Relaxed structures: Fm-3m ZrN(100) on P63/mmc V2AlC(0001)

10 cells of ZrN(100) on 15 of V2AlC(0001), with [021] along [7-5-20]; the film is strained by +3.3% and −0.6% in the plane and −0.2% along its normal. The learned potential PET-MAD placed the film on the substrate, for up to three pairs of terminations. DFT then relaxed up to 6 Å on each side of the interface, with the rest of the substrate held and the rest of the film rigid, and the same atoms of each slab alone.

The interface (30 Al, 30 C, 60 N, 60 V and 60 Zr atoms), relaxed in r2SCAN+rVV10:
240
Lattice="-2.8797 9.9757 0 -10.0791 -2.4939 0 0 0 38.4" pbc="T T F"
Al -10.078 -0.827 6.808
Al -7.198 -0.827 6.808
Al -4.318 -0.827 6.808
Al -8.638 1.667 6.808
Al -5.758 1.667 6.808
Al -2.878 1.667 6.808
Al -10.078 4.161 6.808
Al -7.198 4.161 6.808
Al -4.318 4.161 6.808
Al -1.438 4.161 6.808
Al -11.517 6.655 6.808
Al -8.638 6.655 6.808
Al -5.758 6.655 6.808
Al -2.878 6.655 6.808
Al -4.318 9.149 6.808
V -8.638 -1.661 9.012
V -10.078 0.833 9.012
V -7.199 0.833 9.012
V -4.319 0.833 9.012
V -1.439 0.833 9.012
V -11.518 3.327 9.012
V -8.638 3.327 9.012
V -5.759 3.327 9.012
V -2.879 3.327 9.012
V -10.078 5.821 9.012
V -7.199 5.821 9.012
V -4.319 5.821 9.012
V -8.638 8.315 9.012
V -5.759 8.315 9.012
V -2.879 8.315 9.012
C -8.639 0.004 10.136
C -5.759 0.003 10.136
C -2.88 0.004 10.136
C 0 0.004 10.136
C -10.079 2.497 10.136
C -7.199 2.497 10.136
C -4.319 2.497 10.136
C -1.44 2.497 10.136
C -11.519 4.991 10.136
C -8.639 4.991 10.136
C -5.759 4.991 10.136
C -2.88 4.991 10.136
C -10.079 7.485 10.136
C -7.199 7.485 10.136
C -4.319 7.485 10.136
V -10.079 -0.829 11.268
V -7.199 -0.829 11.268
V -4.319 -0.829 11.268
V -8.639 1.665 11.268
V -5.759 1.665 11.268
V -2.879 1.665 11.268
V -10.079 4.159 11.268
V -7.199 4.159 11.268
V -4.319 4.159 11.268
V -1.44 4.159 11.268
V -11.518 6.653 11.268
V -8.639 6.653 11.268
V -5.759 6.653 11.268
V -2.879 6.653 11.268
V -4.319 9.147 11.268
Al -8.639 -1.663 13.416
Al -10.079 0.831 13.416
Al -7.199 0.831 13.416
Al -4.32 0.831 13.416
Al -1.44 0.831 13.416
Al -11.519 3.325 13.416
Al -8.639 3.325 13.416
Al -5.759 3.325 13.416
Al -2.88 3.325 13.416
Al -10.079 5.819 13.416
Al -7.199 5.819 13.416
Al -4.32 5.819 13.416
Al -8.639 8.313 13.416
Al -5.759 8.313 13.416
Al -2.88 8.313 13.416
V -4.329 -0.808 15.51
V -5.751 1.668 15.498
V -2.857 1.661 15.525
V -7.22 4.181 15.506
V -4.303 4.154 15.509
V -5.756 6.665 15.507
V -7.242 -0.846 15.596
V -8.704 1.64 15.581
V -10.111 4.157 15.646
V -8.673 6.652 15.568
V -2.834 6.651 15.625
V -4.276 9.139 15.574
V -10.053 -0.835 15.669
V -1.417 4.154 15.664
V -11.512 6.646 15.673
C -7.196 2.517 16.505
C -2.89 -0.049 16.62
C -5.775 0.055 16.608
C -4.348 2.463 16.603
C -5.794 4.983 16.582
C -7.233 7.518 16.591
C -8.607 4.992 16.695
C -2.857 4.965 16.722
C -4.311 7.453 16.663
C -10.072 -2.487 16.799
C -8.632 0.004 16.8
C -10.082 2.494 16.815
C -1.432 2.508 16.752
C -11.528 5.001 16.837
C -10.054 7.482 16.773
V -7.144 1.001 17.723
V -4.372 5.654 17.706
V -7.166 5.925 17.736
V -5.794 8.188 17.719
V -8.6 8.455 17.743
V -4.281 0.789 17.77
V -1.575 0.845 17.766
V -3.027 3.212 17.801
V -8.485 3.291 17.75
V -5.79 3.344 17.759
V -9.951 5.762 17.903
V -3.004 8.335 17.906
V -8.54 -1.706 17.994
V -10.056 0.824 18.015
V -11.574 3.355 17.997
N -4.44 4.239 19.215
N -2.866 1.572 19.255
N -7.174 2.516 19.315
N -5.396 -0.228 19.92
N -6.441 7.011 19.951
Zr -3.103 -0.618 20.11
N -10.03 0.792 20.141
Zr -4.985 2.08 20.117
Zr -6.932 4.694 20.134
N -9.262 5.333 20.141
N -3.576 8.685 20.141
N -8.259 -1.901 20.166
Zr -7.765 0.241 20.179
Zr -0.37 1.022 20.204
Zr -9.631 3.068 20.204
Zr -2.172 3.797 20.213
Zr -11.464 5.796 20.216
N -1.758 5.979 20.152
Zr -4.108 6.587 20.152
Zr -8.692 7.443 20.171
Zr -5.399 -0.176 22.344
Zr -8.151 -1.93 22.408
N -3.131 -0.739 22.415
N -7.72 0.296 22.418
Zr -10.022 0.79 22.395
Zr -2.707 1.542 22.43
N -4.988 2.019 22.427
Zr -7.261 2.543 22.429
N -9.63 3.039 22.445
Zr -4.577 4.252 22.418
N -6.877 4.814 22.438
Zr -9.121 5.263 22.398
N -11.463 5.77 22.444
Zr -1.853 6.005 22.4
N -4.12 6.512 22.41
Zr -6.402 7.007 22.365
N -8.731 7.544 22.418
Zr -3.741 8.77 22.387
N -0.356 1.03 22.451
N -2.229 3.786 22.453
N -8.156 -1.956 24.672
Zr -3.116 -0.708 24.672
N -5.42 -0.21 24.672
Zr -7.724 0.289 24.672
N -10.028 0.788 24.672
Zr -0.381 1.037 24.672
N -2.684 1.536 24.672
Zr -4.988 2.035 24.672
N -7.292 2.534 24.672
Zr -9.596 3.032 24.672
Zr -2.252 3.78 24.672
N -4.556 4.279 24.672
Zr -6.86 4.778 24.672
N -9.164 5.277 24.672
Zr -11.468 5.776 24.672
N -1.821 6.025 24.672
Zr -4.124 6.524 24.672
N -6.428 7.023 24.672
Zr -8.732 7.521 24.672
N -3.692 8.768 24.672
Zr -8.156 -1.956 26.957
N -3.116 -0.708 26.957
Zr -5.42 -0.21 26.957
N -7.724 0.289 26.957
Zr -10.028 0.788 26.957
N -0.381 1.037 26.957
Zr -2.684 1.536 26.957
N -4.988 2.035 26.957
Zr -7.292 2.534 26.957
N -9.596 3.032 26.957
N -2.252 3.78 26.957
Zr -4.556 4.279 26.957
N -6.86 4.778 26.957
Zr -9.164 5.277 26.957
N -11.468 5.776 26.957
Zr -1.821 6.025 26.957
N -4.124 6.524 26.957
Zr -6.428 7.023 26.957
N -8.732 7.521 26.957
Zr -3.692 8.768 26.957
Zr -3.117 -0.71 29.225
Zr -7.724 0.288 29.225
Zr -0.381 1.036 29.225
Zr -4.988 2.034 29.225
Zr -9.596 3.031 29.225
Zr -2.253 3.779 29.225
Zr -6.86 4.777 29.225
Zr -11.468 5.774 29.225
Zr -4.124 6.523 29.225
Zr -8.732 7.52 29.225
N -8.156 -1.956 29.258
N -5.42 -0.211 29.258
N -10.027 0.787 29.258
N -2.684 1.535 29.258
N -7.292 2.532 29.258
N -4.556 4.278 29.258
N -9.164 5.276 29.258
N -1.82 6.024 29.258
N -6.428 7.022 29.258
N -3.692 8.767 29.258
Zr -8.156 -1.955 31.399
Zr -5.42 -0.209 31.399
Zr -10.027 0.788 31.399
Zr -2.684 1.536 31.399
Zr -7.292 2.534 31.399
Zr -4.556 4.28 31.399
Zr -9.164 5.277 31.399
Zr -1.82 6.026 31.399
Zr -6.428 7.023 31.399
Zr -3.692 8.769 31.399
N -3.115 -0.708 31.587
N -7.722 0.289 31.587
N -0.379 1.037 31.587
N -4.987 2.035 31.587
N -9.594 3.032 31.587
N -2.251 3.781 31.587
N -6.859 4.778 31.587
N -11.466 5.776 31.587
N -4.123 6.524 31.587
N -8.73 7.521 31.587

The strained slab of Fm-3m ZrN(100) alone (60 N and 60 Zr atoms), relaxed in r2SCAN+rVV10:
120
Lattice="-2.8797 9.9757 0 -10.0791 -2.4939 0 0 0 25.6" pbc="T T F"
N -8.178 -1.945 7.071
N -5.442 -0.199 7.071
N -10.049 0.799 7.071
N -2.706 1.547 7.071
N -7.314 2.544 7.071
N -4.578 4.29 7.071
N -9.185 5.287 7.071
N -1.842 6.036 7.071
N -6.45 7.033 7.071
N -3.714 8.779 7.071
Zr -3.138 -0.697 7.234
Zr -7.746 0.3 7.234
Zr -0.402 1.048 7.235
Zr -5.01 2.046 7.234
Zr -9.618 3.044 7.234
Zr -2.274 3.791 7.234
Zr -6.882 4.789 7.234
Zr -11.489 5.787 7.235
Zr -4.146 6.535 7.234
Zr -8.754 7.532 7.234
Zr -8.178 -1.944 9.406
N -3.138 -0.697 9.375
Zr -5.442 -0.199 9.406
N -7.745 0.3 9.375
Zr -10.049 0.799 9.406
N -0.402 1.048 9.375
Zr -2.706 1.547 9.406
N -5.01 2.046 9.375
Zr -7.314 2.545 9.406
N -9.617 3.043 9.375
N -2.274 3.792 9.375
Zr -4.578 4.29 9.406
N -6.881 4.789 9.375
Zr -9.185 5.288 9.406
N -11.489 5.787 9.375
Zr -1.842 6.036 9.406
N -4.146 6.535 9.375
Zr -6.45 7.034 9.406
N -8.753 7.532 9.375
Zr -3.714 8.779 9.406
N -8.177 -1.945 11.658
Zr -3.138 -0.698 11.658
N -5.441 -0.199 11.658
Zr -7.745 0.3 11.658
N -10.049 0.799 11.658
Zr -0.402 1.048 11.658
N -2.706 1.547 11.658
Zr -5.01 2.046 11.658
N -7.313 2.545 11.658
Zr -9.617 3.043 11.658
Zr -2.274 3.791 11.658
N -4.578 4.29 11.658
Zr -6.881 4.789 11.658
N -9.185 5.288 11.658
Zr -11.489 5.787 11.658
N -1.842 6.036 11.658
Zr -4.146 6.535 11.658
N -6.449 7.034 11.658
Zr -8.753 7.532 11.658
N -3.714 8.779 11.658
Zr -8.177 -1.945 13.943
N -3.138 -0.698 13.943
Zr -5.441 -0.199 13.943
N -7.745 0.3 13.943
Zr -10.049 0.799 13.943
N -0.402 1.048 13.943
Zr -2.706 1.547 13.943
N -5.01 2.046 13.943
Zr -7.313 2.545 13.943
N -9.617 3.043 13.943
N -2.274 3.791 13.943
Zr -4.578 4.29 13.943
N -6.881 4.789 13.943
Zr -9.185 5.288 13.943
N -11.489 5.787 13.943
Zr -1.842 6.036 13.943
N -4.146 6.535 13.943
Zr -6.449 7.034 13.943
N -8.753 7.532 13.943
Zr -3.714 8.779 13.943
N -8.177 -1.946 16.245
Zr -3.138 -0.699 16.211
N -5.441 -0.2 16.245
Zr -7.745 0.299 16.211
N -10.049 0.798 16.245
Zr -0.402 1.047 16.211
N -2.705 1.546 16.245
Zr -5.01 2.045 16.211
N -7.313 2.543 16.245
Zr -9.617 3.042 16.211
Zr -2.274 3.79 16.211
N -4.577 4.289 16.245
Zr -6.881 4.788 16.211
N -9.185 5.287 16.245
Zr -11.489 5.785 16.211
N -1.842 6.035 16.245
Zr -4.146 6.534 16.211
N -6.449 7.032 16.245
Zr -8.753 7.531 16.211
N -3.713 8.778 16.245
Zr -8.177 -1.944 18.385
Zr -5.441 -0.198 18.385
Zr -10.049 0.799 18.385
Zr -2.705 1.547 18.385
Zr -7.313 2.545 18.385
Zr -4.577 4.291 18.385
Zr -9.185 5.288 18.385
Zr -1.842 6.036 18.385
Zr -6.449 7.034 18.385
Zr -3.713 8.78 18.385
N -3.136 -0.698 18.573
N -7.744 0.3 18.573
N -0.4 1.048 18.573
N -5.008 2.046 18.573
N -9.616 3.043 18.573
N -2.272 3.792 18.573
N -6.88 4.789 18.573
N -11.487 5.787 18.573
N -4.144 6.535 18.573
N -8.752 7.532 18.573

The interface (30 Al, 30 C, 60 N, 60 V and 60 Zr atoms), relaxed in r2SCAN+rVV10:
240
Lattice="-2.8797 9.9757 0 -10.0791 -2.4939 0 0 0 38.4" pbc="T T F"
V -10.08 -0.833 6.602
V -7.2 -0.833 6.602
V -4.321 -0.833 6.602
V -8.64 1.661 6.602
V -5.761 1.661 6.602
V -2.881 1.661 6.602
V -10.08 4.155 6.602
V -7.2 4.155 6.602
V -4.321 4.155 6.602
V -1.441 4.155 6.602
V -11.52 6.649 6.602
V -8.64 6.649 6.602
V -5.761 6.649 6.602
V -2.881 6.649 6.602
V -4.321 9.143 6.602
C -8.639 -0.001 7.666
C -5.759 -0.001 7.666
C -2.879 -0.001 7.666
C 0 -0.001 7.666
C -10.079 2.493 7.666
C -7.199 2.493 7.666
C -4.319 2.493 7.666
C -1.439 2.493 7.666
C -11.519 4.987 7.666
C -8.639 4.987 7.666
C -5.759 4.987 7.666
C -2.879 4.987 7.666
C -10.079 7.481 7.666
C -7.199 7.481 7.666
C -4.319 7.481 7.666
V -8.637 -1.663 8.801
V -10.077 0.831 8.801
V -7.197 0.831 8.801
V -4.317 0.831 8.801
V -1.438 0.831 8.801
V -11.517 3.325 8.801
V -8.637 3.325 8.801
V -5.757 3.325 8.801
V -2.877 3.325 8.801
V -10.077 5.819 8.801
V -7.197 5.818 8.801
V -4.317 5.819 8.801
V -8.637 8.312 8.801
V -5.757 8.312 8.801
V -2.877 8.312 8.801
Al -10.079 -0.831 10.952
Al -7.199 -0.831 10.952
Al -4.32 -0.831 10.952
Al -8.639 1.663 10.952
Al -5.759 1.663 10.952
Al -2.88 1.663 10.952
Al -10.079 4.157 10.952
Al -7.199 4.157 10.952
Al -4.32 4.156 10.952
Al -1.44 4.157 10.952
Al -11.519 6.65 10.952
Al -8.639 6.651 10.952
Al -5.759 6.651 10.952
Al -2.88 6.651 10.952
Al -4.32 9.144 10.952
V -8.641 -1.659 13.12
V -10.082 0.84 13.1
V -7.208 0.826 13.086
V -4.321 0.828 13.085
V -1.428 0.831 13.106
V -11.516 3.344 13.099
V -8.646 3.338 13.087
V -5.76 3.333 13.074
V -2.87 3.326 13.089
V -10.083 5.837 13.114
V -7.206 5.828 13.095
V -4.313 5.826 13.089
V -8.648 8.308 13.106
V -5.76 8.315 13.095
V -2.869 8.327 13.113
C -8.645 0.014 14.237
C -5.767 -0.012 14.217
C -2.88 -0.002 14.223
C -10.079 2.518 14.227
C -7.196 2.494 14.191
C -4.32 2.494 14.201
C -1.429 2.492 14.238
C -8.632 4.994 14.227
C -5.758 4.99 14.207
C -2.867 4.99 14.219
C -7.205 7.476 14.233
C -4.309 7.484 14.225
C -10.067 -2.491 14.263
C -11.514 5.012 14.251
C -10.076 7.493 14.264
V -4.325 -0.837 15.335
V -8.631 1.694 15.328
V -5.764 1.654 15.299
V -2.889 1.666 15.334
V -7.191 4.141 15.321
V -4.317 4.156 15.318
V -1.422 4.16 15.347
V -5.751 6.648 15.328
V -10.064 -0.826 15.378
V -7.211 -0.808 15.371
V -10.069 4.186 15.354
V -8.638 6.64 15.379
V -2.864 6.647 15.351
V -11.501 6.669 15.41
V -4.319 9.143 15.354
Al -5.716 3.284 17.414
Al -7.137 5.779 17.442
Al -1.532 0.797 17.462
Al -10.044 0.874 17.52
Al -7.231 0.907 17.476
Al -4.336 0.857 17.469
Al -11.53 3.304 17.495
Al -2.857 3.312 17.451
Al -8.643 3.379 17.512
Al -4.242 5.793 17.484
Al -8.692 8.315 17.472
Al -5.738 8.325 17.51
Al -2.953 8.265 17.487
Al -8.7 -1.576 17.866
Al -9.998 5.837 17.872
Zr -3.79 -0.316 20.149
Zr -4.877 6.998 20.147
N -8.873 -1.508 20.196
Zr -8.457 0.77 20.233
Zr -1.142 1.55 20.248
Zr -5.656 2.359 20.209
Zr -10.323 3.48 20.225
Zr -3.017 4.312 20.221
N -9.906 5.729 20.186
Zr -7.551 5.138 20.262
Zr -12.234 6.227 20.262
Zr -9.423 7.967 20.298
N -6.127 0.191 20.409
N -10.791 1.266 20.396
N -3.387 1.976 20.421
N -7.999 2.955 20.374
N -5.286 4.699 20.402
N -2.571 6.506 20.44
N -7.171 7.44 20.414
N -4.4 9.227 20.446
N -3.835 -0.266 22.521
N -8.446 0.728 22.517
N -1.108 1.495 22.518
N -5.702 2.475 22.523
N -10.326 3.482 22.522
N -2.98 4.231 22.524
N -7.579 5.215 22.523
N -12.197 6.232 22.527
N -4.851 6.964 22.52
N -9.446 7.959 22.538
Zr -8.874 -1.5 22.556
Zr -6.137 0.222 22.577
Zr -10.74 1.253 22.573
Zr -3.406 1.977 22.57
Zr -8.016 2.962 22.576
Zr -5.288 4.72 22.565
Zr -9.887 5.717 22.555
Zr -2.549 6.486 22.577
Zr -7.144 7.46 22.571
Zr -4.419 9.218 22.578
N -8.878 -1.511 24.854
Zr -3.839 -0.264 24.854
N -6.143 0.235 24.854
Zr -8.446 0.734 24.854
N -10.75 1.233 24.854
Zr -1.103 1.482 24.854
N -3.407 1.981 24.854
Zr -5.711 2.479 24.854
N -8.014 2.978 24.854
Zr -10.318 3.477 24.854
Zr -2.975 4.225 24.854
N -5.279 4.724 24.854
Zr -7.582 5.223 24.854
N -9.886 5.721 24.854
Zr -12.19 6.22 24.854
N -2.543 6.47 24.854
Zr -4.847 6.968 24.854
N -7.15 7.467 24.854
Zr -9.454 7.966 24.854
N -4.415 9.213 24.854
Zr -8.878 -1.511 27.139
N -3.839 -0.264 27.139
Zr -6.143 0.235 27.139
N -8.446 0.734 27.139
Zr -10.75 1.233 27.139
N -1.103 1.482 27.139
Zr -3.407 1.981 27.139
N -5.711 2.479 27.139
Zr -8.014 2.978 27.139
N -10.318 3.477 27.139
N -2.975 4.225 27.139
Zr -5.279 4.724 27.139
N -7.582 5.223 27.139
Zr -9.886 5.721 27.139
N -12.19 6.22 27.139
Zr -2.543 6.47 27.139
N -4.847 6.968 27.139
Zr -7.15 7.467 27.139
N -9.454 7.966 27.139
Zr -4.415 9.213 27.139
N -8.878 -1.512 29.44
Zr -3.839 -0.265 29.406
N -6.142 0.234 29.44
Zr -8.446 0.733 29.406
N -10.75 1.231 29.44
Zr -1.103 1.481 29.406
N -3.407 1.98 29.44
Zr -5.711 2.478 29.406
N -8.014 2.977 29.44
Zr -10.318 3.476 29.406
Zr -2.975 4.224 29.406
N -5.278 4.723 29.44
Zr -7.583 5.221 29.406
N -9.886 5.721 29.44
Zr -12.19 6.219 29.406
N -2.543 6.469 29.44
Zr -4.847 6.967 29.406
N -7.15 7.466 29.44
Zr -9.454 7.965 29.406
N -4.414 9.212 29.44
Zr -8.878 -1.51 31.581
Zr -6.142 0.235 31.581
Zr -10.75 1.233 31.581
Zr -3.407 1.981 31.581
Zr -8.014 2.979 31.581
Zr -5.278 4.724 31.581
Zr -9.886 5.722 31.581
Zr -2.543 6.47 31.581
Zr -7.15 7.468 31.581
Zr -4.415 9.213 31.581
N -3.837 -0.264 31.768
N -8.445 0.734 31.768
N -1.101 1.482 31.768
N -5.709 2.479 31.768
N -10.317 3.477 31.768
N -2.973 4.225 31.768
N -7.581 5.223 31.768
N -12.188 6.22 31.768
N -4.845 6.968 31.768
N -9.453 7.966 31.768
